Relaxed crystal structures

Ga8Si (I4/mmm), relaxed in r2SCAN:
{"group": "I4/mmm", "cell": {"a": 11.171, "c": 2.649}, "sites": [["Ga", "8h", 0.1661, 0.1661, 0], ["Ga", "8i", 0.3427, 0, 0], ["Si", "2a", 0, 0, 0]]}

Ga8Si (P42/n), relaxed in r2SCAN:
{"group": "P4_2/n", "origin": 2, "cell": {"a": 4.392, "c": 17.833}, "sites": [["Si", "2a", 0.25, 0.25, 0.25], ["Ga", "8g", 0.0044, 0.0826, 0.0671], ["Ga", "8g", -0.0046, 0.5794, 0.1567]]}

Ga16Si (P42/n), no spin, relaxed in r2SCAN:
{"group": "P4_2/n", "origin": 2, "cell": {"a": 4.457, "c": 32.815}, "sites": [["Si", "2a", 0.25, 0.25, 0.25], ["Ga", "8g", 0.0011, 0.0863, 0.0361], ["Ga", "8g", -0.0018, 0.5874, 0.0798], ["Ga", "8g", 0.0008, 0.4158, 0.1522], ["Ga", "8g", -0.0012, 0.9188, 0.1997]]}

Ga8Si (P2/c), relaxed in r2SCAN:
{"group": "P2/c", "cell": {"a": 6.358, "b": 34.261, "c": 6.414, "beta": 89.62}, "sites": [["Si", "4g", 0.9351, 0.0281, 0.9199], ["Si", "4g", 0.566, 0.0275, 0.9184], ["Ga", "4g", 0.0448, 0.0919, 0.0436], ["Ga", "4g", 0.4504, 0.0938, 0.9759], ["Ga", "4g", 0.2844, 0.1349, 0.2995], ["Ga", "4g", 0.7871, 0.1336, 0.7915], ["Ga", "4g", 0.2081, 0.2036, 0.2051], ["Ga", "4g", 0.7085, 0.2029, 0.7069], ["Ga", "4g", 0.9561, 0.2447, 0.9575], ["Ga", "4g", 0.5431, 0.2446, 0.0412], ["Ga", "4g", 0.0435, 0.3136, 0.0427], ["Ga", "4g", 0.4566, 0.3136, 0.9576], ["Ga", "4g", 0.2921, 0.355, 0.2937], ["Ga", "4g", 0.7922, 0.355, 0.7934], ["Ga", "4g", 0.2077, 0.424, 0.2069], ["Ga", "4g", 0.7076, 0.424, 0.7065], ["Ga", "4g", 0.9568, 0.4655, 0.9575], ["Ga", "4g", 0.5431, 0.4655, 0.0426]]}

Ga8Si (Pmna), relaxed in r2SCAN:
{"group": "Pmna", "cell": {"a": 4.367, "b": 68.831, "c": 4.604}, "sites": [["Si", "4h", 0, 0.0142, 0.1388], ["Si", "4h", 0, 0.0428, 0.8685], ["Ga", "4h", 0, 0.0744, 0.0952], ["Ga", "4h", 0, 0.0954, 0.5878], ["Ga", "4h", 0, 0.1297, 0.4161], ["Ga", "4h", 0, 0.1507, 0.9168], ["Ga", "4h", 0, 0.1851, 0.0839], ["Ga", "4h", 0, 0.2061, 0.5837], ["Ga", "4h", 0, 0.2405, 0.4164], ["Ga", "4h", 0, 0.2614, 0.9165], ["Ga", "4h", 0, 0.2958, 0.0836], ["Ga", "4h", 0, 0.3168, 0.5837], ["Ga", "4h", 0, 0.3512, 0.4163], ["Ga", "4h", 0, 0.3721, 0.9163], ["Ga", "4h", 0, 0.4065, 0.0837], ["Ga", "4h", 0, 0.4274, 0.5837], ["Ga", "4h", 0, 0.4619, 0.4162], ["Ga", "4h", 0, 0.4828, 0.9163]]}

Ga8Si (Pmma), relaxed in r2SCAN:
{"group": "Pmma", "cell": {"a": 3.872, "b": 3.888, "c": 87.331}, "sites": [["Si", "2e", 0.25, 0, 0.0078], ["Si", "2f", 0.25, 0.5, 0.0232], ["Si", "2f", 0.75, 0.5, 0.0388], ["Si", "2e", 0.75, 0, 0.0544], ["Ga", "2e", 0.25, 0, 0.0719], ["Ga", "2f", 0.75, 0.5, 0.0808], ["Ga", "2f", 0.25, 0.5, 0.1056], ["Ga", "2e", 0.75, 0, 0.1033], ["Ga", "2e", 0.25, 0, 0.1285], ["Ga", "2f", 0.75, 0.5, 0.1345], ["Ga", "2f", 0.25, 0.5, 0.162], ["Ga", "2e", 0.75, 0, 0.1572], ["Ga", "2e", 0.25, 0, 0.1854], ["Ga", "2f", 0.75, 0.5, 0.1873], ["Ga", "2f", 0.25, 0.5, 0.2166], ["Ga", "2e", 0.75, 0, 0.2106], ["Ga", "2e", 0.25, 0, 0.2403], ["Ga", "2f", 0.75, 0.5, 0.2422], ["Ga", "2f", 0.25, 0.5, 0.2699], ["Ga", "2e", 0.75, 0, 0.2659], ["Ga", "2e", 0.25, 0, 0.2933], ["Ga", "2f", 0.75, 0.5, 0.298], ["Ga", "2f", 0.25, 0.5, 0.3233], ["Ga", "2e", 0.75, 0, 0.3217], ["Ga", "2e", 0.25, 0, 0.347], ["Ga", "2f", 0.75, 0.5, 0.3527], ["Ga", "2f", 0.25, 0.5, 0.3789], ["Ga", "2e", 0.75, 0, 0.3761], ["Ga", "2e", 0.25, 0, 0.4025], ["Ga", "2f", 0.75, 0.5, 0.4058], ["Ga", "2f", 0.25, 0.5, 0.4348], ["Ga", "2e", 0.75, 0, 0.429], ["Ga", "2e", 0.25, 0, 0.4594], ["Ga", "2f", 0.75, 0.5, 0.459], ["Ga", "2f", 0.25, 0.5, 0.4883], ["Ga", "2e", 0.75, 0, 0.4838]]}

Ga8Si (Cmce), relaxed in r2SCAN:
{"group": "Cmce", "cell": {"a": 13.969, "b": 7.395, "c": 13.232}, "sites": [["Si", "8f", 0, 0.1553, 0.0295], ["Ga", "8f", 0, 0.1629, 0.3677], ["Ga", "8f", 0, 0.1542, 0.6955], ["Ga", "16g", 0.3301, 0.1575, 0.0327], ["Ga", "16g", 0.3388, 0.148, 0.3675], ["Ga", "16g", 0.3338, 0.164, 0.7011]]}

Ga8Si (P21/c), relaxed in r2SCAN:
{"group": "P2_1/c", "cell": {"a": 28.914, "b": 7.528, "c": 6.415, "beta": 86.74}, "sites": [["Si", "4e", -0.0271, 0.1055, 0.9374], ["Si", "4e", 0.0294, 0.5984, 0.928], ["Ga", "4e", 0.0868, 0.1034, 0.918], ["Ga", "4e", 0.096, 0.4177, 1.0151], ["Ga", "4e", 0.1312, 0.5943, 0.6722], ["Ga", "4e", 0.1534, 0.9035, 0.7429], ["Ga", "4e", 0.1881, 0.0944, 0.4009], ["Ga", "4e", 0.2063, 0.4061, 0.4851], ["Ga", "4e", 0.2428, 0.5928, 0.1408], ["Ga", "4e", 0.2614, 0.9051, 0.222], ["Ga", "4e", 0.2976, 0.0929, 0.8797], ["Ga", "4e", 0.3165, 0.4052, 0.9625], ["Ga", "4e", 0.3528, 0.5927, 0.6182], ["Ga", "4e", 0.3716, 0.9061, 0.7005], ["Ga", "4e", 0.4079, 0.0943, 0.3545], ["Ga", "4e", 0.4268, 0.4072, 0.4375], ["Ga", "4e", 0.463, 0.5924, 0.0915], ["Ga", "4e", 0.4821, 0.9053, 0.173]]}

Ga8Si (P2221), relaxed in r2SCAN:
{"group": "P222_1", "cell": {"a": 3.963, "b": 67.302, "c": 5.474}, "sites": [["Si", "4e", 0.7489, 0.014, 0.1307], ["Si", "4e", 0.7558, 0.0418, 0.8723], ["Ga", "4e", 0.9476, 0.0749, 0.0096], ["Ga", "4e", -0.0017, 0.1506, -0.0003], ["Ga", "4e", 0.0006, 0.1877, 0.0001], ["Ga", "4e", 0.0003, 0.2608, 0.0001], ["Ga", "4e", -0.0002, 0.298, 0], ["Ga", "4e", -0.0001, 0.3711, 0], ["Ga", "4e", 0.0001, 0.4083, 0], ["Ga", "4e", 0.0001, 0.4814, 0], ["Ga", "2d", 0.5, 0.0956, 0.25], ["Ga", "2d", 0.5, 0.9051, 0.25], ["Ga", "2d", 0.5, 0.1327, 0.25], ["Ga", "2d", 0.5, 0.8679, 0.25], ["Ga", "2d", 0.5, 0.2056, 0.25], ["Ga", "2d", 0.5, 0.7944, 0.25], ["Ga", "2d", 0.5, 0.2428, 0.25], ["Ga", "2d", 0.5, 0.7572, 0.25], ["Ga", "2d", 0.5, 0.316, 0.25], ["Ga", "2d", 0.5, 0.684, 0.25], ["Ga", "2d", 0.5, 0.3532, 0.25], ["Ga", "2d", 0.5, 0.6468, 0.25], ["Ga", "2d", 0.5, 0.4263, 0.25], ["Ga", "2d", 0.5, 0.5737, 0.25], ["Ga", "2d", 0.5, 0.4635, 0.25], ["Ga", "2d", 0.5, 0.5366, 0.25]]}

Ga8Si (C2/m), relaxed in r2SCAN:
{"group": "C2/m", "cell": {"a": 9.095, "b": 9.025, "c": 34.349, "beta": 90.02}, "sites": [["Si", "4i", 0.9365, 0, 0.0293], ["Si", "4i", 0.5716, 0, 0.0274], ["Si", "8j", 0.2531, 0.3174, 0.0285], ["Ga", "4i", 0.0455, 0, 0.0935], ["Ga", "4i", 0.5312, 0, 0.0966], ["Ga", "8j", 0.2083, 0.2426, 0.095], ["Ga", "4i", 0.2889, 0, 0.1371], ["Ga", "4i", 0.7892, 0, 0.1346], ["Ga", "8j", 0.9582, 0.248, 0.1356], ["Ga", "4i", 0.2048, 0, 0.2056], ["Ga", "4i", 0.7075, 0, 0.2039], ["Ga", "8j", 0.0421, 0.251, 0.2045], ["Ga", "4i", 0.4572, 0, 0.2456], ["Ga", "4i", 0.9552, 0, 0.2457], ["Ga", "8j", 0.7924, 0.2498, 0.2456], ["Ga", "4i", 0.0426, 0, 0.3144], ["Ga", "4i", 0.5427, 0, 0.3145], ["Ga", "8j", 0.2063, 0.25, 0.3144], ["Ga", "4i", 0.2926, 0, 0.3556], ["Ga", "4i", 0.7926, 0, 0.3556], ["Ga", "8j", 0.9564, 0.25, 0.3556], ["Ga", "4i", 0.2067, 0, 0.4244], ["Ga", "4i", 0.7066, 0, 0.4244], ["Ga", "8j", 0.043, 0.25, 0.4244], ["Ga", "4i", 0.4567, 0, 0.4656], ["Ga", "4i", 0.9568, 0, 0.4656], ["Ga", "8j", 0.793, 0.25, 0.4656]]}

Ga8Si (Imma), relaxed in r2SCAN:
{"group": "Imma", "cell": {"a": 4.378, "b": 34.412, "c": 4.585}, "sites": [["Si", "4e", 0, 0.25, 0.1245], ["Ga", "8h", 0, 0.0343, 0.0837], ["Ga", "8h", 0, 0.0762, 0.5835], ["Ga", "8h", 0, 0.1447, 0.4105], ["Ga", "8h", 0, 0.1863, 0.9052]]}
